Relaxed surfaces of GeSc3Te2 (P-3m1)

Miller indices refer to the conventional cell with roughly a = 4.1 Å, c = 10.1 Å. A slab's termination, or an adsorbate's site, needn't be the most stable one. Unless it was free, the lattice is the bulk crystal's, which may come from another functional.

A (01-12) slab (5 Ge, 15 Sc and 10 Te atoms), relaxed in r2SCAN+rVV10:
30
Lattice="4.0428 0 0 0 12.2956 0 0 0 26.7454" pbc="T T F"
Te 2.021 6.237 7.355
Te 2.021 2.068 7.456
Ge 2.021 10.307 7.571
Sc 0 8.547 7.699
Sc 0 4.15 7.811
Sc 0 12.131 7.875
Sc 2.021 6.129 10.367
Sc 2.021 10.496 10.35
Ge 0 0.01 10.517
Te 0 8.241 10.511
Sc 2.021 1.82 10.61
Te 0 4.035 10.588
Sc 0 0.189 13.208
Ge 2.021 1.994 13.373
Te 2.021 6.037 13.365
Sc 0 8.142 13.373
Te 2.021 10.246 13.38
Sc 0 3.799 13.537
Sc 2.021 2.168 16.136
Ge 0 3.978 16.228
Te 0 8.042 16.234
Te 0 12.249 16.158
Sc 2.021 5.788 16.395
Sc 2.021 10.155 16.378
Sc 0 4.153 18.87
Sc 0 12.133 18.935
Sc 0 7.737 19.046
Ge 2.021 5.977 19.174
Te 2.021 1.92 19.289
Te 2.021 10.046 19.391

A (01-13) slab (5 Ge, 15 Sc and 10 Te atoms), relaxed in r2SCAN+rVV10 with the first 11 atoms held:
30
Lattice="4.0428 0 0 -2.0214 14.5765 0 0 0 26.4696" pbc="T T F"
Sc 2.021 1.806 11.35
Ge 0 0 11.543
Sc 0 12.771 11.737
Te 2.021 10.604 12.305
Sc 0 8.55 12.757
Te 2.021 6.495 13.209
Sc 0 4.329 13.777
Ge 2.021 2.523 13.971
Sc 0 0.717 14.164
Te 0 13.127 14.733
Sc 2.021 11.073 15.185
Te 2.021 5.318 7.436
Sc 0 3.434 8.124
Te 2.021 1.334 8.187
Ge 0 12.037 9.048
Sc 2.021 13.872 8.996
Sc 2.021 10.354 9.495
Te 0 8.109 9.781
Sc 2.021 6.059 10.222
Te 0 3.988 10.86
Te 0 9.009 15.555
Sc 2.021 6.838 16.182
Sc 2.021 3.149 16.521
Ge 0 4.989 16.453
Te 0 1.113 17.404
Sc 0 13.591 17.45
Te 2.021 11.655 18.236
Sc 0 9.465 18.312
Sc 0 6.107 18.833
Ge 2.021 7.749 18.925

A (01-14) slab (6 Ge, 18 Sc and 12 Te atoms), relaxed in r2SCAN+rVV10 with the first 14 atoms held:
36
Lattice="4.0428 0 0 0 17.2709 0 0 0 26.6165" pbc="T T F"
Te 0 3.826 10.971
Te 2.021 10.606 11.548
Sc 2.021 1.761 11.838
Ge 0 0 12.284
Sc 0 8.635 12.284
Sc 2.021 15.51 12.729
Te 2.021 6.665 13.02
Te 0 13.445 13.597
Sc 0 4.6 13.887
Ge 2.021 2.839 14.333
Sc 2.021 11.475 14.333
Sc 0 1.078 14.778
Te 0 9.504 15.069
Te 2.021 16.284 15.646
Te 2.021 4.712 7.423
Sc 2.021 13.095 7.955
Ge 0 11.455 8.069
Sc 0 2.939 8.339
Te 2.021 0.848 8.695
Sc 2.021 9.824 8.863
Te 0 7.739 9.398
Sc 0 16.275 9.859
Sc 2.021 5.803 10.126
Ge 2.021 14.469 10.19
Sc 0 12.686 10.698
Sc 2.021 7.424 15.918
Ge 0 5.641 16.426
Sc 0 14.307 16.491
Sc 2.021 3.835 16.758
Te 2.021 12.371 17.218
Sc 0 10.286 17.753
Te 0 1.991 17.922
Sc 2.021 17.171 18.277
Ge 2.021 8.655 18.547
Sc 0 7.015 18.661
Te 0 15.398 19.194

A (01-13) slab (10 Ge, 30 Sc and 20 Te atoms), relaxed in r2SCAN+rVV10 with the first 24 atoms held:
60
Lattice="8.0857 0 0 -2.0214 14.5765 0 0 0 27.0381" pbc="T T F"
Sc 2.021 1.806 11.35
Sc 6.064 1.806 11.35
Ge 0 0 11.543
Ge 4.043 0 11.543
Sc 0 12.771 11.737
Sc 4.043 12.771 11.737
Te 2.021 10.604 12.305
Te 6.064 10.604 12.305
Sc 0 8.55 12.757
Sc 4.043 8.55 12.757
Te 2.021 6.495 13.209
Te 6.064 6.495 13.209
Sc 0 4.329 13.777
Sc 4.043 4.329 13.777
Ge 2.021 2.523 13.971
Ge 6.064 2.523 13.971
Sc 0 0.717 14.164
Sc 4.043 0.717 14.164
Te 0 13.127 14.733
Te 4.043 13.127 14.733
Sc 2.021 11.073 15.185
Sc 6.064 11.073 15.185
Te 0 9.018 15.636
Te 4.043 9.018 15.636
Te 2.022 5.292 7.374
Te 6.065 1.398 8.108
Sc 0.039 3.408 8.182
Sc 4.004 3.407 8.182
Te 2.021 1.341 8.25
Ge 0.003 12.046 9.036
Ge 4.04 12.033 9.041
Sc 2.04 13.875 8.992
Sc 6.047 13.871 8.993
Sc 2.015 10.341 9.498
Sc 6.071 10.357 9.495
Te -0.025 8.075 9.75
Te 4.068 8.079 9.752
Sc 2.023 6.072 10.217
Sc 6.063 6.016 10.343
Te 0.014 3.985 10.88
Te 4.03 3.984 10.879
Sc 2.02 6.821 16.241
Sc 6.065 6.858 16.157
Ge 0.018 5.015 16.4
Ge 4.024 5.017 16.399
Sc 2.025 3.151 16.511
Sc 6.061 3.234 16.752
Te 0.017 1.08 17.33
Te 4.026 1.065 17.326
Sc -0.017 13.583 17.449
Sc 4.06 13.599 17.457
Te 2.025 11.641 18.24
Te 6.06 11.604 18.22
Sc 0.07 9.346 18.424
Sc 3.973 9.343 18.425
Ge 6.065 7.754 18.822
Sc -0.183 5.854 18.922
Sc 4.225 5.855 18.922
Ge 2.02 7.536 18.95
Te 6.063 3.83 19.722

A (11-24) slab (7 Ge, 21 Sc and 14 Te atoms), relaxed in r2SCAN+rVV10:
42
Lattice="7.0024 0 0 0 12.9432 0 0 0 26.1094" pbc="T T F"
Te 2.505 2.584 7.651
Sc 1.594 5.215 7.762
Ge 3.66 6.591 8.266
Te 4.694 10.539 8.612
Sc 3.73 0.263 8.688
Sc 4.632 4.188 9.148
Te 6.031 1.544 9.349
Sc 5.714 7.741 9.458
Ge 0 5.377 9.836
Sc 6.829 11.797 10.125
Te 1.151 9.25 10.273
Sc 1.245 3.029 10.59
Sc 2.398 6.486 10.691
Te 2.278 0.248 11.042
Sc 3.506 10.565 11.345
Ge 3.512 4.123 11.554
Sc 4.698 1.754 12.129
Te 4.634 7.961 12.07
Sc 5.866 5.196 12.352
Te 5.767 11.928 12.694
Ge 0 2.841 13.055
Sc 0 9.312 13.055
Te 1.235 6.697 13.416
Sc 1.137 0.486 13.757
Sc 2.304 3.928 13.98
Te 2.368 10.664 14.04
Ge 3.49 1.559 14.556
Sc 3.497 8.06 14.764
Te 4.724 5.434 15.067
Sc 4.605 12.139 15.419
Sc 5.758 2.652 15.52
Te 5.851 9.375 15.836
Sc 0.173 6.828 15.984
Ge 0 0.305 16.274
Sc 1.288 10.884 16.651
Te 0.971 4.137 16.76
Sc 2.371 1.493 16.962
Sc 3.272 5.418 17.422
Te 2.309 8.086 17.497
Ge 3.342 12.034 17.843
Sc 5.409 0.467 18.347
Te 4.497 3.098 18.458

A (01-15) slab (6 Ge, 18 Sc and 12 Te atoms), relaxed in r2SCAN+rVV10 with the first 16 atoms held:
36
Lattice="4.0428 0 0 -2.0214 20.2141 0 0 0 26.0817" pbc="T T F"
Sc 2.021 7.771 10.951
Te 0 19.573 11.516
Ge 0 6.064 11.573
Te 2.021 12.77 11.629
Sc 2.021 4.358 12.194
Sc 2.021 17.687 12.448
Sc 0 10.803 12.702
Te 0 2.391 13.267
Ge 2.021 9.096 13.323
Te 0 15.802 13.38
Sc 0 7.39 13.945
Sc 2.021 0.505 14.199
Sc 2.021 13.835 14.452
Te 2.021 5.423 15.017
Ge 0 12.129 15.074
Te 2.021 18.834 15.131
Sc 2.021 1.45 7.654
Ge 2.021 20.042 7.943
Te 0 13.263 8.011
Sc 0 18.52 8.921
Sc 2.021 11.596 9.109
Sc 0 4.635 9.383
Te 0 9.544 9.675
Te 2.021 16.492 9.662
Ge 2.021 3.016 9.767
Sc 0 1.265 10.452
Sc 0 14.632 10.582
Sc 2.021 10.364 15.625
Sc 0 16.841 15.976
Sc 0 3.473 16.109
Te 2.021 1.65 16.851
Ge 2.021 15.311 16.946
Te 0 8.65 16.97
Sc 0 13.677 17.201
Sc 2.021 6.598 17.534
Te 0 4.939 18.626

A (01-15) slab (12 Ge, 36 Sc and 24 Te atoms), relaxed in r2SCAN+rVV10:
72
Lattice="8.0857 0 0 -2.0214 20.2141 0 0 0 25.4034" pbc="T T F"
Sc -0.007 1.827 7.951
Te -0.001 7.163 8.105
Te 4.043 7.285 8.1
Sc 0 15.709 8.071
Sc 4.042 15.724 8.102
Te 2.123 0.265 8.23
Te 5.956 0.256 8.225
Ge 2.023 14.081 8.331
Ge 6.062 14.079 8.323
Sc 2.093 5.642 9.299
Sc 5.991 5.64 9.299
Sc 4.043 12.577 9.348
Sc 0 12.582 9.358
Sc 2.021 18.869 9.714
Sc 6.062 18.931 9.666
Te 4.041 3.556 9.863
Te 2.018 10.508 9.874
Te 6.067 10.507 9.869
Te 0.001 3.629 10.016
Ge -0.015 17.182 10.227
Ge 4.057 17.196 10.272
Sc 0.001 8.57 10.644
Sc 4.042 8.589 10.682
Sc 6.063 15.441 10.809
Sc 2.022 15.456 10.806
Sc 2.038 1.622 11.106
Sc 6.047 1.627 11.1
Te 2.018 6.742 11.842
Te 6.067 6.742 11.84
Ge 0 0.024 11.968
Ge 4.044 0.014 11.974
Te 0.002 13.574 12.031
Te 4.04 13.569 12.011
Sc -0.005 18.536 12.614
Sc 4.038 4.67 12.712
Sc 2.025 11.624 12.705
Sc 6.06 11.622 12.698
Sc 4.048 18.576 12.691
Sc 0.005 4.71 12.79
Ge 2.021 3.008 13.435
Ge 6.063 3.018 13.43
Te -0.002 9.673 13.372
Te 4.045 9.677 13.393
Te 2.019 16.504 13.563
Te 6.067 16.504 13.561
Sc -0.017 1.41 14.297
Sc 4.06 1.406 14.303
Sc 2.022 7.806 14.594
Sc 6.064 7.79 14.597
Sc 4.044 14.657 14.722
Sc -0.001 14.676 14.759
Ge 4.029 6.05 15.131
Ge 0.015 6.064 15.177
Te -0.001 19.617 15.387
Te 2.018 12.739 15.535
Te 6.068 12.738 15.529
Te 4.045 19.69 15.54
Sc 2.023 4.315 15.738
Sc 6.065 4.377 15.69
Sc 0 10.664 16.046
Sc 4.043 10.669 16.055
Sc 2.095 17.606 16.104
Sc 5.992 17.604 16.104
Ge 2.024 9.168 17.08
Ge 6.063 9.165 17.072
Te -0.102 2.767 17.174
Te 4.151 2.776 17.178
Sc 0 7.537 17.332
Sc 4.044 7.522 17.302
Te 4.043 15.961 17.304
Te 0.001 16.083 17.299
Sc 2.028 1.205 17.452

A (01-16) slab (7 Ge, 21 Sc and 14 Te atoms), relaxed in r2SCAN+rVV10 with the first 18 atoms held:
42
Lattice="4.0428 0 0 0 23.3121 0 0 0 27.3445" pbc="T T F"
Sc 0 8.501 11.557
Ge 2.021 20.157 11.557
Te 0 13.466 12.004
Sc 2.021 1.655 12.327
Sc 0 18.502 12.305
Te 2.021 6.691 12.628
Ge 0 0 13.075
Sc 2.021 11.656 13.075
Te 2.021 16.621 13.522
Sc 0 4.81 13.845
Sc 2.021 21.657 13.823
Te 0 9.846 14.146
Ge 2.021 3.155 14.593
Sc 0 14.811 14.593
Te 0 19.776 15.04
Sc 0 1.5 15.341
Sc 2.021 7.965 15.363
Te 2.021 13.001 15.664
Te 2.021 3.727 7.503
Sc 0 2.184 8.746
Te 0 7.133 9.011
Te 2.021 0.175 9.428
Sc 2.021 18.453 9.551
Sc 2.021 5.392 9.878
Ge 0 16.844 9.93
Te 2.021 10.277 10.602
Sc 0 21.874 10.879
Sc 2.021 15.39 11.011
Te 0 3.547 11.18
Ge 0 6.283 16.186
Sc 2.021 17.995 16.225
Sc 2.021 4.696 16.706
Te 2.021 23.142 16.752
Sc 0 11.167 16.866
Te 0 16.206 17.282
Sc 0 21.136 17.466
Ge 2.021 9.481 17.677
Sc 0 7.918 18.23
Sc 2.021 14.236 18.18
Te 2.021 19.556 18.684
Ge 0 12.788 19.264
Sc 2.021 11.19 19.675

A (01-17) slab (8 Ge, 24 Sc and 16 Te atoms), relaxed in r2SCAN+rVV10 with the first 21 atoms held:
48
Lattice="4.0428 0 0 -2.0214 26.5106 0 0 0 28.2601" pbc="T T F"
Ge 0 23.274 11.96
Sc 2.021 1.609 12.453
Te 2.021 6.654 12.465
Sc 2.021 11.637 12.627
Te 2.021 16.62 12.789
Sc 2.021 21.664 12.801
Ge 0 0 13.295
Sc 0 4.846 13.788
Te 0 9.891 13.8
Sc 0 14.874 13.962
Te 0 19.857 14.124
Sc 0 24.901 14.136
Ge 2.021 3.237 14.629
Sc 2.021 8.083 15.123
Te 2.021 13.128 15.135
Sc 2.021 18.11 15.297
Sc 0 1.627 15.471
Te 2.021 23.093 15.459
Ge 0 6.474 15.964
Sc 0 11.32 16.457
Te 0 16.364 16.47
Te 2.021 3.392 7.522
Sc 0 1.926 8.845
Te 0 6.853 8.766
Te 0 26.47 9.644
Sc 2.021 5.198 9.801
Sc 0 21.458 10.055
Te 2.021 10.162 10.182
Ge 2.021 19.874 10.527
Sc 0 8.45 11.136
Te 0 3.427 11.196
Sc 2.021 24.948 11.184
Te 0 13.369 11.579
Sc 0 18.482 11.687
Sc 2.021 4.931 16.636
Sc 0 21.382 16.744
Te 2.021 0.038 16.972
Ge 2.021 9.68 17.382
Sc 2.021 14.604 17.776
Sc 2.021 24.589 17.803
Te 2.021 19.658 17.901
Sc 0 8.125 17.997
Ge 0 12.967 18.684
Sc 0 17.743 18.911
Te 0 23.081 19.11
Sc 2.021 11.44 19.319
Ge 2.021 16.362 20.077
Sc 0 14.791 20.579
